Relaxed point defects in CuSi2GaP4 (I-42m)

Each is one defect in a periodic cell, named by the atoms that it adds and removes. Nearby atoms may have rearranged, and its site needn't be the most stable one. Unless it was free, the lattice is the bulk crystal's, which may come from another functional.

One P vacancy (Cu6Ga6P23Si12, charge -3), loosely relaxed in r2SCAN:
47
Lattice="2.6203 -7.8608 -5.3512 2.6203 7.8608 -5.3512 7.8608 -2.6203 5.3512" pbc="T T T"
Si 5.211 -2.624 -8.011
P 3.944 1.389 -6.751
P 3.998 -3.968 -6.688
P 6.632 -1.356 -6.742
Ga 5.272 -0.015 -5.415
Cu 2.651 2.64 -5.378
Cu 7.724 -2.776 -5.307
Ga 4.314 -6.187 -4.441
P 6.323 -4.17 -4.029
P 11.941 -3.768 -4.048
P 3.919 -1.362 -4.049
P 9.095 -1.39 -4.048
P 6.624 1.356 -4.049
P 3.912 3.925 -4.009
Si 2.753 -5.183 -2.75
Si 5.292 -7.762 -2.739
Si 7.84 -5.21 -2.694
Si 5.269 -2.651 -2.707
Si 10.525 -2.578 -2.708
Si 7.884 0.019 -2.713
Si 2.722 0.059 -2.7
Si 5.209 2.564 -2.68
P 9.231 -9.148 -1.404
P 9.246 -3.943 -1.392
P 1.342 -1.241 -1.404
P 6.525 -1.241 -1.391
P 9.23 1.316 -1.368
P 6.507 3.959 -1.376
P 6.595 -6.513 -1.316
P 3.969 -3.881 -1.311
P 3.87 1.384 -1.329
Cu 10.506 -5.268 -0.067
Cu 0.077 0.08 -0.142
Cu 5.231 0.056 -0.073
Ga 7.901 -7.856 0.019
Cu 5.278 -5.208 -0.034
Ga 7.894 -2.583 -0.043
Ga 2.652 -2.549 0.032
Ga 7.904 2.692 0.001
P 6.541 -3.935 1.335
P 9.229 -1.248 1.329
P 6.521 1.319 1.307
P 9.222 -6.476 1.37
P 4.038 -1.241 1.373
Si 7.9 -5.201 2.649
Si 5.255 -2.602 2.663
Si 7.921 0.104 2.659

One P vacancy (Cu6Ga6P23Si12, charge +1), loosely relaxed in r2SCAN:
47
Lattice="2.6203 -7.8608 -5.3512 2.6203 7.8608 -5.3512 7.8608 -2.6203 5.3512" pbc="T T T"
Si 5.266 -2.63 -8.01
P 3.866 -3.892 -6.701
P 6.618 -1.359 -6.722
P 3.877 1.368 -6.737
Ga 5.221 -0.011 -5.372
Ga 10.407 -0.005 -5.376
Ga 5.012 -5.467 -5.318
Cu 7.804 -2.718 -5.322
Cu 3.156 -7.323 -4.783
P 6.439 -4.026 -4.052
P 11.992 -3.745 -4.001
P 3.855 -1.375 -4.041
P 9.08 -1.38 -4.018
P 6.567 1.349 -4.017
P 3.914 3.891 -4.001
Si 5.192 -7.958 -2.855
Si 2.523 -5.3 -2.859
Si 7.819 -5.272 -2.725
Si 5.202 -2.657 -2.717
Si 10.463 -2.619 -2.683
Si 2.638 -0.002 -2.687
Si 7.832 -0.006 -2.694
Si 5.244 2.624 -2.663
Si 10.468 2.684 -2.607
P 6.432 -6.576 -1.467
P 3.911 -4.051 -1.468
P 9.172 -3.993 -1.398
P 6.491 -1.301 -1.382
P 9.209 1.273 -1.351
P 3.96 1.249 -1.34
P 6.536 3.973 -1.338
P 9.335 -9.184 -1.242
P 1.307 -1.163 -1.23
Cu 5.227 -5.257 -0.061
Cu 10.427 -5.253 -0.036
Ga 2.675 -2.659 -0.01
Ga 7.852 -2.634 -0.02
Cu 5.285 0.016 -0.025
Cu 10.474 0.016 0.008
Ga 7.956 2.699 0.02
P 9.119 -6.463 1.321
P 6.5 -3.988 1.339
P 4.074 -1.314 1.32
P 9.21 -1.291 1.339
P 6.556 1.308 1.312
Si 5.319 -2.632 2.741
Si 7.879 0.025 2.654

One P vacancy (Cu6Ga6P23Si12, charge -1), loosely relaxed in r2SCAN:
47
Lattice="2.6203 -7.8608 -5.3512 2.6203 7.8608 -5.3512 7.8608 -2.6203 5.3512" pbc="T T T"
Si 5.254 -2.672 -7.945
P 6.661 -1.286 -6.799
P 4.003 1.431 -6.834
P 3.932 -3.981 -6.578
Cu 7.763 -2.686 -5.353
Ga 5.281 0.026 -5.439
Ga 10.448 0.009 -5.371
Cu 2.679 2.613 -5.4
Ga 4.769 -5.705 -4.57
P 3.918 -1.316 -4.05
P 6.455 -4.014 -3.997
P 11.88 -3.892 -3.958
P 9.094 -1.372 -4.037
P 6.556 1.372 -3.986
P 3.905 3.888 -3.98
Si 5.345 -7.776 -2.911
Si 2.727 -5.131 -2.94
Si 7.878 -5.212 -2.667
Si 5.25 -2.593 -2.684
Si 10.511 -2.565 -2.695
Si 2.681 0.033 -2.677
Si 7.867 0.018 -2.701
Si 7.878 5.219 -2.674
Si 5.175 2.59 -2.596
P 9.219 -9.167 -1.363
P 6.517 -6.511 -1.385
P 3.964 -3.951 -1.402
P 9.241 -3.914 -1.365
P 1.347 -1.284 -1.373
P 6.537 -1.243 -1.369
P 9.229 1.283 -1.359
P 6.513 3.962 -1.334
P 3.844 1.297 -1.222
Cu 10.357 5.08 -0.172
Cu 5.228 -5.237 -0.02
Cu 10.479 -5.219 -0.037
Ga 2.661 -2.644 0.014
Ga 7.88 -2.589 -0.008
Cu 5.27 0.028 -0.03
Ga 7.886 2.636 -0.004
P 9.137 -6.441 1.3
P 6.517 -3.958 1.335
P 4.069 -1.323 1.316
P 9.243 -1.253 1.341
P 6.539 1.292 1.351
Si 7.854 -5.211 2.663
Si 7.919 0.059 2.694

One P vacancy (Cu6Ga6P23Si12, charge -2, atomic moments summing to 0.5 μB), loosely relaxed in r2SCAN:
47
Lattice="2.6203 -7.8608 -5.3512 2.6203 7.8608 -5.3512 7.8608 -2.6203 5.3512" pbc="T T T"
Si 5.233 -2.645 -7.98
P 6.647 -1.323 -6.77
P 3.96 1.411 -6.783
P 3.974 -3.979 -6.634
Ga 5.272 0.002 -5.428
Ga 10.473 0.005 -5.351
Cu 2.664 2.633 -5.379
Cu 7.729 -2.738 -5.322
Ga 4.547 -5.95 -4.539
P 3.908 -1.34 -4.057
P 6.36 -4.118 -4.032
P 11.92 -3.815 -4.009
P 9.089 -1.39 -4.038
P 6.584 1.363 -4.018
P 3.916 3.912 -3.995
Si 5.321 -7.785 -2.826
Si 2.714 -5.16 -2.847
Si 7.847 -5.224 -2.695
Si 5.25 -2.629 -2.71
Si 10.516 -2.577 -2.697
Si 2.703 0.047 -2.687
Si 7.868 0.015 -2.711
Si 5.197 2.583 -2.634
P 9.239 -9.153 -1.369
P 3.965 -3.927 -1.365
P 9.229 -3.941 -1.39
P 6.529 -1.255 -1.386
P 1.348 -1.246 -1.373
P 9.23 1.294 -1.363
P 6.546 -6.511 -1.35
P 3.861 1.344 -1.276
P 6.512 3.972 -1.35
Cu 10.487 -5.25 -0.063
Cu 5.263 0.044 -0.059
Cu 5.25 -5.22 -0.021
Ga 2.666 -2.6 0.019
Ga 7.885 -2.593 -0.025
Ga 7.905 2.672 -0.008
P 9.167 -6.452 1.33
P 6.529 -3.947 1.345
P 4.067 -1.283 1.338
P 9.235 -1.255 1.332
P 6.545 1.307 1.324
Si 7.877 -5.201 2.67
Si 5.263 -2.616 2.679
Si 7.925 0.08 2.678
Cu 7.902 -2.592 5.252

One Cu vacancy (Cu5Ga6P24Si12, charge -1), loosely relaxed in r2SCAN:
47
Lattice="2.6203 -7.8608 -5.3512 2.6203 7.8608 -5.3512 7.8608 -2.6203 5.3512" pbc="T T T"
Si 5.22 -2.607 -8.038
P 3.891 -3.901 -6.699
P 6.594 -1.36 -6.696
P 3.895 1.353 -6.692
Ga 5.241 -0.009 -5.36
Ga 5.197 -5.29 -5.339
Cu 7.851 -2.641 -5.342
Cu 2.624 2.621 -5.348
P 3.817 -6.67 -4.037
P 6.568 -3.917 -4.005
P 11.9 -3.821 -4.033
P 3.889 -1.357 -4.006
P 9.138 -1.361 -4.005
P 6.588 1.344 -3.999
P 3.894 3.904 -4.003
Si 5.226 -7.85 -2.695
Si 2.637 -5.263 -2.693
Si 7.862 -5.25 -2.681
Si 5.24 -2.625 -2.678
Si 10.505 -2.635 -2.687
Si 2.606 -0.02 -2.668
Si 7.876 0 -2.676
Si 5.243 2.631 -2.674
P 9.213 -3.976 -1.355
P 6.517 -1.27 -1.352
P 3.966 1.271 -1.353
P 9.279 -9.271 -1.319
P 6.515 -6.519 -1.349
P 3.968 -3.969 -1.347
P 1.217 -1.207 -1.316
P 9.219 1.28 -1.346
P 6.525 3.973 -1.344
Ga 7.885 -7.901 -0.038
Cu 10.475 -5.255 -0.001
Cu 5.243 -5.245 -0.002
Ga 2.596 -2.592 -0.034
Ga 7.865 -2.626 -0.009
Cu 5.248 0.007 -0.004
Ga 7.902 2.654 0.02
P 9.202 -6.53 1.347
P 6.516 -3.973 1.347
P 3.97 -1.271 1.344
P 9.21 -1.273 1.345
P 6.527 1.281 1.34
Si 7.89 -5.225 2.686
Si 5.262 -2.601 2.685
Si 7.848 -0.014 2.685

One Ga vacancy (Cu6Ga5P24Si12, charge -3), relaxed in r2SCAN:
47
Lattice="2.6203 -7.8608 -5.3512 2.6203 7.8608 -5.3512 7.8608 -2.6203 5.3512" pbc="T T T"
Si 5.338 -2.57 -8.009
Si 7.8 -0.076 -8.007
Si 5.161 2.564 -7.99
P 3.921 -3.86 -6.709
P 4.006 1.221 -6.65
P 6.468 -1.226 -6.649
Ga 5.238 -5.248 -5.355
Cu 7.799 -2.578 -5.397
Cu 13.09 -2.622 -5.351
Cu 2.66 2.552 -5.391
Cu 2.667 -2.569 -5.325
Ga 10.461 0.017 -5.331
Cu 7.819 2.551 -5.307
Ga 5.237 5.194 -5.348
P 4.017 -1.235 -4.058
P 6.461 1.214 -4.056
P 3.884 -6.588 -3.996
P 6.565 -3.868 -3.995
P 11.823 -3.893 -3.984
P 9.082 -1.333 -4.007
P 3.901 3.838 -3.996
Si 7.849 -5.22 -2.668
Si 5.143 -2.587 -2.7
Si 10.524 -2.522 -2.663
Si 2.688 -0.084 -2.701
Si 7.805 0.071 -2.715
Si 5.322 2.566 -2.718
Si 10.483 2.608 -2.671
Si 7.857 5.24 -2.675
P 6.493 -6.531 -1.364
P 9.235 -3.944 -1.364
P 6.513 -1.287 -1.371
P 3.974 1.281 -1.357
P 9.21 -9.182 -1.348
P 3.952 -4.02 -1.342
P 1.271 -1.281 -1.336
P 9.227 1.255 -1.332
P 6.5 3.996 -1.335
Ga 7.856 -2.625 -0.012
Cu 5.256 -0.001 -0.015
Ga 7.88 2.641 -0.017
P 9.229 -6.485 1.339
P 6.496 -3.988 1.347
P 3.98 -1.276 1.335
P 6.518 1.284 1.347
P 9.239 -1.309 1.359
Si 7.899 0.008 2.668

One Ga vacancy (Cu6Ga5P24Si12, charge -1, atomic moments summing to 1.1 μB), loosely relaxed in r2SCAN:
47
Lattice="2.6203 -7.8608 -5.3512 2.6203 7.8608 -5.3512 7.8608 -2.6203 5.3512" pbc="T T T"
Si 5.273 -2.584 -8.037
Si 7.825 -0.015 -8.037
Si 5.224 2.599 -8.037
P 3.914 -3.855 -6.702
P 6.446 -1.194 -6.695
P 4.034 1.218 -6.702
Ga 5.248 -5.208 -5.351
Cu 7.79 -2.529 -5.401
Cu 2.67 2.513 -5.39
Ga 5.23 5.193 -5.361
Cu 2.726 -2.504 -5.31
Cu 7.754 2.498 -5.307
P 3.9 -6.57 -4.033
P 6.591 -3.857 -3.992
P 11.823 -3.894 -4.031
P 9.137 -1.321 -4.021
P 4.081 -1.172 -4.005
P 6.418 1.172 -3.995
P 3.882 3.855 -4.009
Si 7.866 -5.223 -2.681
Si 5.226 -2.584 -2.664
Si 10.511 -2.582 -2.689
Si 2.666 -0.033 -2.666
Si 7.822 -0.014 -2.681
Si 5.233 2.573 -2.677
Si 10.488 2.606 -2.675
Si 7.842 5.238 -2.68
P 9.213 -9.206 -1.357
P 6.501 -6.507 -1.366
P 3.967 -3.996 -1.355
P 9.232 -3.954 -1.356
P 9.232 1.222 -1.351
P 1.272 -1.286 -1.344
P 6.523 -1.294 -1.303
P 3.957 1.274 -1.309
P 6.471 3.99 -1.346
Ga 7.872 -7.826 -0.018
Ga 7.848 -2.669 0.021
Cu 0.005 0.003 -0.012
Cu 5.238 -0.012 0.014
Ga 7.862 2.616 -0.016
P 9.255 -6.457 1.324
P 3.949 -1.291 1.339
P 6.515 1.265 1.349
P 6.45 -4.038 1.35
P 9.212 -1.314 1.368
Si 7.885 0.008 2.681

One Ga vacancy (Cu6Ga5P24Si12, charge -2, atomic moments summing to 0.6 μB), loosely relaxed in r2SCAN:
47
Lattice="2.6203 -7.8608 -5.3512 2.6203 7.8608 -5.3512 7.8608 -2.6203 5.3512" pbc="T T T"
Si 5.277 -2.586 -8.019
Si 7.824 -0.013 -8.027
Si 5.222 2.581 -8.011
P 3.898 -3.863 -6.696
P 6.441 -1.186 -6.675
P 4.044 1.19 -6.672
Ga 5.256 -5.23 -5.373
Cu 7.779 -2.537 -5.388
Cu 2.691 2.524 -5.382
Ga 5.237 5.199 -5.357
Cu 2.668 -2.574 -5.295
Cu 7.811 2.56 -5.297
P 4.021 -1.225 -4.053
P 3.9 -6.574 -4.03
P 6.564 -3.868 -3.992
P 11.82 -3.896 -4.015
P 9.117 -1.324 -4.001
P 6.464 1.217 -4.047
P 3.903 3.86 -3.992
Si 7.854 -5.222 -2.677
Si 5.164 -2.575 -2.698
Si 10.504 -2.586 -2.67
Si 2.68 -0.074 -2.703
Si 7.803 0.047 -2.709
Si 5.301 2.562 -2.71
Si 10.49 2.611 -2.666
Si 7.855 5.241 -2.676
P 9.214 -9.198 -1.353
P 6.498 -6.504 -1.351
P 3.972 1.272 -1.352
P 3.969 -4.003 -1.34
P 9.227 -3.973 -1.344
P 1.277 -1.279 -1.34
P 6.508 -1.281 -1.345
P 9.241 1.227 -1.336
P 6.479 4.007 -1.335
Ga 7.854 -7.843 -0.002
Ga 7.85 -2.635 -0.007
Cu 5.238 -0.006 0.003
Ga 7.866 2.622 -0.016
P 3.956 -1.281 1.349
P 6.513 1.272 1.348
P 9.224 -6.505 1.353
P 6.494 -3.995 1.355
P 9.22 -1.312 1.363
Si 7.89 0.008 2.674
Cu 7.859 -2.622 5.344

One Si vacancy (Cu6Ga6P24Si11, charge -4), loosely relaxed in r2SCAN:
47
Lattice="2.6203 -7.8608 -5.3512 2.6203 7.8608 -5.3512 7.8608 -2.6203 5.3512" pbc="T T T"
Cu 5.269 -0.018 -10.67
Si 5.243 -2.648 -8.029
P 3.907 1.37 -6.811
P 3.906 -3.917 -6.657
P 6.585 -1.363 -6.716
Ga 5.145 0.023 -5.443
Ga 5.2 -5.347 -5.254
Cu 7.849 -2.634 -5.345
P 6.585 1.35 -4.056
P 3.91 3.896 -4.05
P 6.575 -3.899 -3.978
P 11.813 -3.915 -3.983
P 9.143 -1.351 -4.01
P 3.916 -1.346 -3.99
P 3.854 -6.591 -3.894
Si 5.206 -7.851 -2.76
Si 2.633 -0.007 -2.68
Si 7.884 0.021 -2.71
Si 5.251 2.621 -2.723
Si 7.825 -5.257 -2.648
Si 5.217 -2.639 -2.593
Si 10.493 -2.599 -2.593
P 3.937 -3.989 -1.474
P 6.487 -6.542 -1.357
P 9.195 -3.997 -1.351
P 1.273 -1.263 -1.362
P 6.552 -1.233 -1.372
P 3.983 1.29 -1.362
P 9.224 1.303 -1.385
P 6.512 3.964 -1.351
P 9.199 -9.202 -1.288
Ga 2.719 -2.642 -0.098
Cu 5.23 -5.185 -0.043
Cu 10.459 -5.249 0.032
Ga 7.858 -2.62 -0.015
Cu 5.251 -0.004 -0.002
Cu 10.475 -0.03 -0.042
Ga 7.868 2.601 -0.006
Ga 7.892 -7.75 0.078
P 6.493 -3.937 1.359
P 3.975 -1.288 1.367
P 9.201 -1.26 1.36
P 6.512 1.265 1.373
P 9.237 -6.525 1.461
Si 7.908 -5.233 2.58
Si 5.247 -2.598 2.688
Si 7.858 -0.013 2.721

One Si vacancy (Cu6Ga6P24Si11, charge -2), relaxed in r2SCAN:
47
Lattice="2.6203 -7.8608 -5.3512 2.6203 7.8608 -5.3512 7.8608 -2.6203 5.3512" pbc="T T T"
Si 5.261 -2.628 -8.025
P 3.92 1.384 -6.844
P 3.915 -3.911 -6.68
P 6.582 -1.351 -6.687
Cu 7.86 -2.638 -5.351
Ga 5.119 0.028 -5.43
Ga 5.219 -5.31 -5.269
Cu 2.625 -2.624 -5.344
Cu 2.62 7.83 -5.35
P 6.564 1.335 -4.05
P 3.879 -6.659 -3.988
P 6.591 -3.896 -3.977
P 11.81 -3.909 -3.978
P 3.917 -1.361 -3.974
P 9.132 -1.344 -4.013
P 3.914 3.895 -4.038
Si 5.202 -7.866 -2.733
Si 2.641 0.004 -2.671
Si 7.883 0.029 -2.708
Si 5.259 2.619 -2.715
Si 7.855 5.261 -2.657
Si 7.826 -5.262 -2.649
Si 5.235 -2.642 -2.59
Si 10.481 -2.592 -2.605
P 3.913 -4.01 -1.505
P 6.469 -6.538 -1.357
P 6.553 -1.233 -1.365
P 3.988 1.299 -1.355
P 9.238 1.296 -1.384
P 9.173 -9.198 -1.294
P 9.189 -4.003 -1.339
P 1.3 -1.269 -1.333
P 6.521 3.953 -1.342
Cu 5.217 -5.204 -0.039
Ga 2.735 -2.665 -0.048
Ga 7.852 -2.624 0.002
Cu 5.251 0 -0.008
Cu 10.493 -0.026 -0.031
Ga 7.876 2.592 0.009
Ga 7.875 -7.744 0.09
P 9.236 -6.462 1.414
P 6.465 -3.94 1.353
P 3.981 -1.268 1.367
P 9.212 -1.272 1.366
P 6.506 1.26 1.371
Si 7.891 -5.221 2.613
Si 7.853 -0.012 2.708

One Si vacancy (Cu6Ga6P24Si11, charge -3, atomic moments summing to 0.6 μB), relaxed in r2SCAN:
47
Lattice="2.6203 -7.8608 -5.3512 2.6203 7.8608 -5.3512 7.8608 -2.6203 5.3512" pbc="T T T"
Si 5.255 -2.641 -8.025
P 3.908 1.374 -6.823
P 3.906 -3.918 -6.672
P 6.581 -1.352 -6.699
Ga 5.124 0.023 -5.437
Ga 5.217 -5.317 -5.269
Cu 2.616 -2.624 -5.337
Cu 7.853 -2.635 -5.348
Cu 2.622 7.827 -5.343
P 6.573 1.336 -4.058
P 3.874 -6.641 -3.971
P 6.583 -3.893 -3.974
P 11.81 -3.912 -3.972
P 3.916 -1.357 -3.976
P 9.133 -1.344 -4.008
P 3.915 3.895 -4.045
Si 5.203 -7.859 -2.744
Si 2.638 -0.002 -2.673
Si 7.886 0.035 -2.704
Si 5.26 2.62 -2.723
Si 7.82 -5.261 -2.644
Si 5.223 -2.641 -2.584
Si 10.482 -2.591 -2.596
P 3.935 -4.004 -1.476
P 6.475 -6.547 -1.354
P 6.557 -1.233 -1.369
P 3.988 1.301 -1.361
P 9.236 1.309 -1.383
P 9.178 -9.192 -1.288
P 9.19 -3.999 -1.348
P 1.29 -1.273 -1.345
P 6.519 3.96 -1.346
Ga 2.731 -2.656 -0.07
Cu 5.228 -5.204 -0.036
Ga 7.856 -2.624 -0.004
Cu 5.251 -0.001 -0.009
Cu 10.485 -0.023 -0.038
Ga 7.873 2.597 0.003
Ga 7.879 -7.746 0.089
P 9.24 -6.488 1.428
P 6.476 -3.941 1.36
P 3.978 -1.274 1.368
P 9.212 -1.264 1.362
P 6.504 1.264 1.372
Si 7.902 -5.228 2.591
Si 5.243 -2.595 2.69
Si 7.852 -0.015 2.709

One Si vacancy (Cu6Ga6P24Si11, charge -1, atomic moments summing to 0.5 μB), relaxed in r2SCAN:
47
Lattice="2.6203 -7.8608 -5.3512 2.6203 7.8608 -5.3512 7.8608 -2.6203 5.3512" pbc="T T T"
Si 7.833 -0.015 -8.064
Si 5.269 -2.631 -8.03
P 3.915 1.399 -6.856
P 3.925 -3.91 -6.689
P 6.579 -1.349 -6.684
Cu 2.648 -2.599 -5.365
Cu 7.858 -2.631 -5.352
Ga 5.13 0.053 -5.43
Cu 2.632 2.598 -5.375
Ga 5.23 -5.295 -5.278
Ga 10.481 0.071 -5.261
Cu 2.619 7.835 -5.345
P 3.889 -6.656 -3.997
P 6.596 -3.894 -3.979
P 11.816 -3.906 -3.973
P 9.124 -1.359 -3.993
P 3.928 -1.349 -3.98
P 6.573 1.336 -4.042
P 3.921 3.884 -4.03
Si 7.824 -5.273 -2.654
Si 2.646 -0.001 -2.667
Si 7.876 0.021 -2.697
Si 5.264 2.613 -2.704
Si 7.844 5.261 -2.659
Si 5.242 -2.643 -2.606
Si 10.483 -2.607 -2.601
P 3.919 -4.023 -1.517
P 6.475 -6.547 -1.351
P 6.546 -1.241 -1.355
P 9.235 1.292 -1.371
P 9.18 -9.2 -1.306
P 9.172 -4.008 -1.337
P 1.304 -1.269 -1.321
P 3.988 1.293 -1.349
P 6.519 3.959 -1.338
Ga 2.723 -2.685 -0.05
Cu 5.213 -5.209 -0.04
Ga 7.849 -2.624 0.011
Cu 5.251 0 -0.004
Ga 7.872 2.598 0.019
P 9.199 -6.394 1.355
P 6.459 -3.942 1.351
P 3.978 -1.273 1.351
P 9.22 -1.281 1.364
P 6.509 1.255 1.372
Si 7.858 -5.198 2.641
Si 7.866 -0.013 2.7

One interstitial P atom (Cu6Ga6P25Si12, charge +1), relaxed in r2SCAN:
49
Lattice="2.6203 -7.8608 -5.3512 2.6203 7.8608 -5.3512 7.8608 -2.6203 5.3512" pbc="T T T"
P 4.906 1.525 -8.719
Si 5.253 -2.699 -8.032
Si 7.975 -0.131 -7.925
P 3.944 1.038 -6.801
P 3.899 -3.945 -6.685
P 6.634 -1.472 -6.691
Cu 2.898 2.651 -5.609
Ga 5.265 -5.284 -5.351
Cu 2.674 -2.592 -5.394
Cu 7.9 -2.718 -5.326
Ga 5.361 -0.097 -5.333
P 4.182 -6.964 -4.115
P 11.82 -4.006 -4.014
P 6.591 -3.946 -3.981
P 3.947 -1.361 -4.015
P 9.164 -1.401 -4.023
P 6.636 1.351 -4.038
P 3.963 3.892 -4.044
Si 7.815 -5.342 -2.665
Si 10.384 -2.807 -2.705
Si 5.311 -2.578 -2.677
Si 2.677 0.022 -2.73
Si 7.92 0.001 -2.725
Si 5.294 2.612 -2.7
Si 2.271 -4.436 -2.369
P 9.285 -9.222 -1.361
P 9.13 -4.065 -1.355
P 1.33 -1.287 -1.435
P 6.572 -1.218 -1.379
P 4.013 1.271 -1.377
P 9.268 1.285 -1.419
P 6.561 3.934 -1.355
P 6.523 -6.581 -1.277
P 4.076 -3.824 -1.248
Cu 10.475 5.089 -0.071
Cu 5.279 -5.229 -0.006
Ga 7.902 -2.576 -0.043
Cu 5.273 -0.001 -0.032
Ga 7.869 2.532 -0.039
Ga 7.963 -7.889 0.057
Ga 2.684 -2.498 0.071
P 9.34 -1.221 1.225
P 9.031 -6.186 1.289
P 6.46 -3.833 1.301
P 6.527 1.234 1.345
P 4.066 -1.239 1.404
Si 7.741 -5.052 2.628
Si 7.916 -0.019 2.624
Si 5.264 -2.591 2.696

One interstitial P atom (Cu6Ga6P25Si12, charge +3), loosely relaxed in r2SCAN:
49
Lattice="2.6203 -7.8608 -5.3512 2.6203 7.8608 -5.3512 7.8608 -2.6203 5.3512" pbc="T T T"
Cu 5.241 -0.046 -10.646
Si 5.261 -2.581 -8.017
Si 5.223 2.6 -8.013
Si 7.825 0.07 -7.934
P 3.949 -3.845 -6.65
P 6.61 -1.35 -6.669
P 3.889 1.332 -6.688
Ga 5.244 0.001 -5.356
Ga 5.224 -5.224 -5.288
Cu 2.624 -2.645 -5.334
Cu 7.851 -2.631 -5.328
Ga 10.469 0.002 -5.297
Cu 2.684 2.647 -5.344
Cu 7.843 2.652 -5.321
P 3.886 -6.606 -3.985
P 6.592 -3.875 -3.975
P 11.777 -3.907 -3.982
P 9.103 -1.362 -3.991
P 3.887 -1.35 -4.026
P 6.573 1.367 -4.008
P 3.905 3.974 -4.028
Si 5.165 -2.648 -2.709
Si 10.455 -2.61 -2.658
Si 2.59 -0.02 -2.741
Si 7.884 0.057 -2.71
Si 5.248 2.681 -2.737
Si 7.788 -5.193 -2.575
Si 7.901 5.118 -2.535
P 3.84 1.397 -1.501
P 6.564 -1.342 -1.415
P 1.255 -1.234 -1.369
P 9.215 -9.22 -1.254
P 6.502 -6.493 -1.274
P 3.969 -3.99 -1.347
P 9.234 -3.99 -1.319
P 9.247 1.248 -1.346
P 6.463 3.921 -1.277
Cu 5.118 0.06 -0.447
Ga 2.601 -2.615 -0.112
Ga 7.904 2.598 -0.065
Ga 7.902 -2.665 0.038
P 6.098 -0.817 1.227
P 9.251 -1.23 1.319
P 9.226 -6.527 1.365
P 6.523 -4.004 1.385
P 3.915 -1.364 1.499
P 6.591 1.321 1.506
Si 7.889 -5.262 2.679
Si 7.994 -0.037 2.802

One interstitial P atom (Cu6Ga6P25Si12, charge -1), loosely relaxed in r2SCAN:
49
Lattice="2.6203 -7.8608 -5.3512 2.6203 7.8608 -5.3512 7.8608 -2.6203 5.3512" pbc="T T T"
Si 5.174 -2.604 -8.15
Si 8.044 -0.358 -7.704
P 3.773 -3.757 -6.87
P 3.902 1.337 -6.789
P 6.495 -1.57 -6.637
Ga 5.137 -5.054 -5.564
Ga 5.229 -0.016 -5.435
Cu 7.872 -2.74 -5.288
P 3.408 -6.225 -4.591
P 11.769 -3.86 -4.088
P 6.559 1.357 -4.066
P 3.852 3.901 -4.089
P 6.501 -3.94 -3.98
P 3.862 -1.311 -4.039
P 9.121 -1.346 -4.04
P 4.696 -6.316 -2.896
Si 2.651 -5.207 -2.729
Si 5.199 -2.574 -2.682
Si 10.442 -2.614 -2.709
Si 2.575 0.037 -2.733
Si 7.836 0.021 -2.727
Si 5.194 2.626 -2.744
Si 7.779 -5.277 -2.646
P 9.114 -9.199 -1.469
P 9.154 -3.935 -1.395
P 1.243 -1.243 -1.404
P 6.461 -1.207 -1.375
P 3.888 1.325 -1.393
P 9.186 1.282 -1.396
P 6.483 3.948 -1.409
P 3.955 -3.893 -1.328
P 6.614 -6.6 -1.195
Cu 10.314 5.157 -0.197
Ga 7.815 -2.585 -0.06
Cu 10.475 -0.021 -0.088
Cu 5.245 -5.23 -0.024
Cu 10.423 -5.176 -0.032
Ga 2.573 -2.566 -0.045
Cu 5.137 0.039 -0.035
Ga 7.811 2.602 -0.047
Ga 7.995 -7.863 0.104
P 6.493 -3.951 1.302
P 3.941 -1.305 1.337
P 9.168 -1.239 1.285
P 6.421 1.295 1.298
P 9.203 -6.415 1.408
Si 7.806 -5.19 2.627
Si 5.193 -2.648 2.583
Si 7.784 0.023 2.591

One interstitial P atom (Cu6Ga6P25Si12, charge +2, atomic moments summing to 0.6 μB), relaxed in r2SCAN:
49
Lattice="2.6203 -7.8608 -5.3512 2.6203 7.8608 -5.3512 7.8608 -2.6203 5.3512" pbc="T T T"
P 4.975 1.472 -8.757
Si 5.253 -2.714 -8.029
Si 8.009 -0.168 -7.894
Si 4.809 3.33 -7.649
P 3.984 0.993 -6.849
P 3.887 -3.943 -6.687
P 6.633 -1.489 -6.686
Cu 2.951 2.656 -5.655
Ga 5.305 -5.255 -5.394
Cu 2.659 -2.608 -5.384
Cu 7.909 -2.731 -5.326
Cu 13.069 -2.644 -5.327
Ga 5.365 -0.121 -5.31
P 4.281 -6.935 -4.092
P 11.811 -4.036 -4.016
P 6.59 -3.944 -3.977
P 3.919 -1.37 -4.009
P 9.165 -1.4 -4.036
P 6.642 1.343 -4.045
P 3.967 3.89 -4.049
Si 7.824 -5.335 -2.674
Si 10.359 -2.828 -2.729
Si 5.281 -2.596 -2.679
Si 7.908 -0.017 -2.732
Si 2.681 0.054 -2.732
Si 5.311 2.612 -2.712
P 9.261 -9.19 -1.379
P 1.287 -1.195 -1.382
P 6.556 -1.237 -1.386
P 4.035 1.277 -1.388
P 9.27 1.265 -1.432
P 6.568 3.921 -1.354
P 6.512 -6.55 -1.283
P 9.133 -4.068 -1.346
P 4.014 -3.83 -1.247
Ga 7.869 2.506 -0.051
Cu 5.256 -5.21 -0.01
Ga 7.905 -2.567 -0.049
Cu 5.275 -0.006 -0.043
Ga 7.937 -7.847 0.063
Ga 2.663 -2.471 0.083
P 9.361 -1.206 1.199
P 9.049 -6.191 1.344
P 6.462 -3.828 1.291
P 6.52 1.231 1.334
P 4.083 -1.244 1.403
Si 7.721 -5.034 2.641
Si 7.926 -0.007 2.599
Si 5.261 -2.608 2.693
